Relaxed structures: P63/mmc CuScO2(11-20) on Cmc21 Bi2SiO5(100)

1 cell of CuScO2(11-20) on 2 of Bi2SiO5(100), with [1-100] along [001]; the film is strained by −3.9% and −4.6% in the plane and +3.9% along its normal. The learned potential PET-MAD placed the film on the substrate, for up to three pairs of terminations. DFT then relaxed up to 6 Å on each side of the interface, with the rest of the substrate held and the rest of the film rigid, and the same atoms of each slab alone.

The interface (24 Bi, 24 Cu, 108 O, 24 Sc and 12 Si atoms), relaxed in r2SCAN+rVV10:
192
Lattice="5.3101 0 0 0 10.934 0 0 0 56" pbc="T T F"
O 4.332 0.545 6.89
O 1.677 4.925 6.891
O 4.332 6.012 6.89
O 1.677 10.392 6.891
Bi 2.576 0.997 7.879
Bi 5.229 4.471 7.877
Bi 2.576 6.464 7.879
Bi 5.229 9.938 7.877
O 0.497 0.622 9.315
O 3.154 4.851 9.317
O 0.497 6.089 9.315
O 3.154 10.318 9.317
O 4.14 2.574 10.221
O 1.484 2.9 10.221
O 4.14 8.041 10.221
O 1.484 8.367 10.221
Si 0.269 1.761 10.433
Si 2.924 3.71 10.433
Si 0.269 7.228 10.433
Si 2.924 9.177 10.433
O 0.339 1.185 11.939
O 2.995 4.289 11.937
O 0.339 6.652 11.939
O 2.995 9.756 11.937
Bi 2.676 1.211 12.951
Bi 0.021 4.256 12.951
Bi 2.676 6.678 12.951
Bi 0.021 9.723 12.951
O 4.106 0.052 14.234
O 1.451 2.681 14.246
O 4.106 2.786 14.246
O 1.451 5.415 14.234
O 4.106 5.519 14.234
O 1.451 8.148 14.246
O 4.106 8.253 14.246
O 1.451 10.882 14.234
Bi 0.021 1.523 15.529
Bi 2.676 3.944 15.529
Bi 0.021 6.99 15.529
Bi 2.676 9.411 15.529
O 3.047 1.783 16.635
O 0.392 3.684 16.635
O 3.047 7.25 16.635
O 0.392 9.151 16.635
O 1.522 0.13 18.024
Si 2.939 0.979 18.024
Si 0.284 4.488 18.024
O 4.177 5.337 18.024
O 1.522 5.597 18.024
Si 2.939 6.446 18.024
Si 0.284 9.955 18.024
O 4.177 10.804 18.024
O 3.047 1.783 19.413
O 0.392 3.684 19.413
O 3.047 7.25 19.413
O 0.392 9.151 19.413
Bi 0.021 1.523 20.519
Bi 2.676 3.944 20.519
Bi 0.021 6.99 20.519
Bi 2.676 9.411 20.519
O 4.106 0.052 21.813
O 1.451 2.681 21.802
O 4.106 2.786 21.802
O 1.451 5.415 21.813
O 4.106 5.519 21.813
O 1.451 8.148 21.802
O 4.106 8.253 21.802
O 1.451 10.882 21.813
Bi 2.676 1.211 23.096
Bi 0.021 4.256 23.096
Bi 2.676 6.678 23.096
Bi 0.021 9.723 23.096
O 0.392 1.15 24.039
O 0.138 6.634 24.016
O 2.764 4.365 24.196
O 3.092 9.84 24.222
Si 0.226 1.712 25.537
Si 0.245 7.177 25.526
O 4.212 2.698 25.625
O 1.562 8.183 25.625
Si 2.855 3.674 25.652
Si 2.931 9.134 25.666
O 1.536 2.674 25.905
O 4.236 8.114 25.913
O 5.273 0.533 26.594
O 0.513 5.99 26.575
O 3.055 4.642 26.927
O 2.733 10.104 26.939
Bi 5.195 4.463 27.905
Bi 0.589 9.929 27.914
Bi 3.291 1.153 28.545
Bi 2.493 6.618 28.536
O 1.308 0.686 28.989
O 4.48 6.158 28.977
O 1.46 4.972 29.335
O 4.323 10.439 29.343
O 3.729 1.696 30.623
O 2.052 7.164 30.614
Sc 0.225 0.527 30.908
Sc 0.246 5.996 30.901
Cu 3.781 3.435 30.97
Cu 1.999 8.902 30.967
O 3.877 5.115 31.397
O 1.903 10.578 31.408
O 0.986 1.893 32.316
O 4.794 7.361 32.311
Sc 2.835 0.989 32.511
Sc 2.945 6.456 32.505
Cu 1.129 3.645 32.568
O 1.181 5.423 32.649
Cu 4.65 9.111 32.57
O 4.599 10.889 32.656
O 3.716 2.083 34.096
O 2.063 7.55 34.091
Sc 0.202 1.1 34.166
Cu 3.765 3.852 34.214
Sc 0.267 6.566 34.161
Cu 2.013 9.318 34.216
O 2.006 0.164 34.264
O 3.773 5.632 34.259
Sc 2.878 1.218 35.83
O 1.049 2.144 35.792
Cu 1.104 3.911 35.818
Sc 2.901 6.686 35.826
O 4.73 7.61 35.788
Cu 4.675 9.377 35.819
O 4.665 0.214 35.856
O 1.114 5.682 35.852
O 2.037 0.247 37.488
Sc 0.234 1.209 37.488
O 3.743 2.17 37.488
Cu 3.755 3.942 37.486
O 3.74 5.714 37.486
Sc 0.234 6.675 37.486
O 2.036 7.636 37.485
Cu 2.024 9.409 37.487
O 4.692 0.247 39.156
Sc 2.889 1.209 39.156
O 1.088 2.17 39.156
Cu 1.1 3.942 39.154
O 1.085 5.714 39.154
Sc 2.889 6.675 39.154
O 4.691 7.636 39.153
Cu 4.679 9.409 39.155
O 2.037 0.247 40.824
Sc 0.234 1.209 40.824
O 3.743 2.17 40.824
Cu 3.755 3.942 40.822
O 3.74 5.714 40.821
Sc 0.234 6.675 40.822
O 2.036 7.636 40.821
Cu 2.024 9.409 40.822
O 4.692 0.247 42.492
Sc 2.889 1.209 42.491
O 1.088 2.17 42.492
Cu 1.1 3.942 42.49
O 1.085 5.714 42.489
Sc 2.889 6.675 42.489
O 4.691 7.636 42.489
Cu 4.679 9.409 42.49
O 2.037 0.247 44.159
Sc 0.234 1.209 44.159
O 3.743 2.17 44.159
Cu 3.755 3.942 44.158
O 3.74 5.714 44.157
Sc 0.234 6.675 44.157
O 2.036 7.636 44.157
Cu 2.024 9.409 44.158
O 4.695 0.25 45.821
Sc 2.89 1.208 45.777
O 1.086 2.168 45.821
Cu 1.099 3.941 45.822
O 1.084 5.716 45.816
Sc 2.888 6.675 45.775
O 4.693 7.634 45.818
Cu 4.686 9.409 45.822
Cu 3.744 3.94 47.436
Cu 2.025 9.406 47.43
O 2.037 0.236 47.451
O 3.738 2.176 47.459
O 3.735 5.705 47.453
O 2.037 7.642 47.454
Sc 0.235 1.213 47.56
Sc 0.231 6.671 47.557
Sc 2.889 1.196 48.973
Cu 1.166 3.935 48.984
Sc 2.886 6.675 48.972
Cu 4.622 9.401 48.983
O 4.598 0.236 49.109
O 1.188 2.167 49.12
O 1.184 5.704 49.107
O 4.597 7.633 49.115

The strained slab of P63/mmc CuScO2(11-20) alone (24 Cu, 48 O and 24 Sc atoms), relaxed in r2SCAN+rVV10:
96
Lattice="5.3101 0 0 0 10.934 0 0 0 32" pbc="T T F"
O 1.932 0.244 6.875
O 3.837 2.175 6.868
O 3.841 5.71 6.872
O 1.936 7.643 6.866
Sc 0.231 1.212 7.023
Cu 3.858 3.943 6.988
Sc 0.23 6.684 7.021
Cu 1.915 9.41 6.99
Sc 2.886 1.214 8.418
Sc 2.885 6.677 8.415
O 4.693 0.245 8.541
O 1.078 2.184 8.538
O 1.076 5.713 8.537
O 4.69 7.651 8.537
Cu 1.055 3.948 8.573
Cu 4.71 9.415 8.575
Cu 3.757 3.948 10.146
Cu 2.014 9.415 10.145
O 2.035 0.254 10.162
Sc 0.231 1.217 10.214
O 3.735 2.176 10.161
O 3.736 5.721 10.161
Sc 0.23 6.684 10.212
O 2.035 7.643 10.158
O 4.689 0.251 11.844
Sc 2.886 1.215 11.82
O 1.084 2.182 11.843
Cu 1.106 3.95 11.842
O 1.083 5.718 11.841
Sc 2.885 6.684 11.817
O 4.688 7.649 11.841
Cu 4.666 9.417 11.843
O 2.033 0.255 13.496
Sc 0.231 1.217 13.495
O 3.739 2.178 13.495
Cu 3.751 3.95 13.494
O 3.737 5.722 13.493
Sc 0.23 6.683 13.493
O 2.032 7.644 13.493
Cu 2.021 9.417 13.494
O 4.688 0.255 15.163
Sc 2.886 1.217 15.163
O 1.084 2.178 15.163
Cu 1.096 3.95 15.162
O 1.082 5.722 15.161
Sc 2.885 6.683 15.161
O 4.687 7.644 15.161
Cu 4.676 9.417 15.162
O 2.033 0.255 16.831
Sc 0.231 1.217 16.831
O 3.739 2.178 16.831
Cu 3.751 3.95 16.83
O 3.737 5.722 16.829
Sc 0.23 6.683 16.829
O 2.032 7.644 16.829
Cu 2.021 9.417 16.83
O 4.688 0.255 18.499
Sc 2.886 1.217 18.499
O 1.084 2.178 18.499
Cu 1.096 3.95 18.497
O 1.082 5.722 18.497
Sc 2.885 6.683 18.497
O 4.687 7.644 18.497
Cu 4.676 9.417 18.498
O 2.033 0.255 20.167
Sc 0.231 1.217 20.167
O 3.739 2.178 20.167
Cu 3.751 3.95 20.165
O 3.737 5.722 20.165
Sc 0.23 6.683 20.165
O 2.032 7.644 20.164
Cu 2.021 9.417 20.166
O 4.691 0.258 21.828
Sc 2.886 1.216 21.785
O 1.082 2.176 21.828
Cu 1.096 3.949 21.829
O 1.08 5.724 21.824
Sc 2.884 6.683 21.783
O 4.689 7.642 21.825
Cu 4.683 9.417 21.83
Cu 3.741 3.948 23.444
Cu 2.022 9.414 23.438
O 2.034 0.244 23.459
O 3.734 2.184 23.466
O 3.731 5.713 23.46
O 2.033 7.65 23.461
Sc 0.232 1.221 23.568
Sc 0.228 6.679 23.565
Sc 2.885 1.204 24.981
Cu 1.162 3.943 24.991
Sc 2.882 6.683 24.98
Cu 4.619 9.41 24.991
O 4.594 0.244 25.116
O 1.185 2.175 25.128
O 1.18 5.712 25.114
O 4.593 7.641 25.123
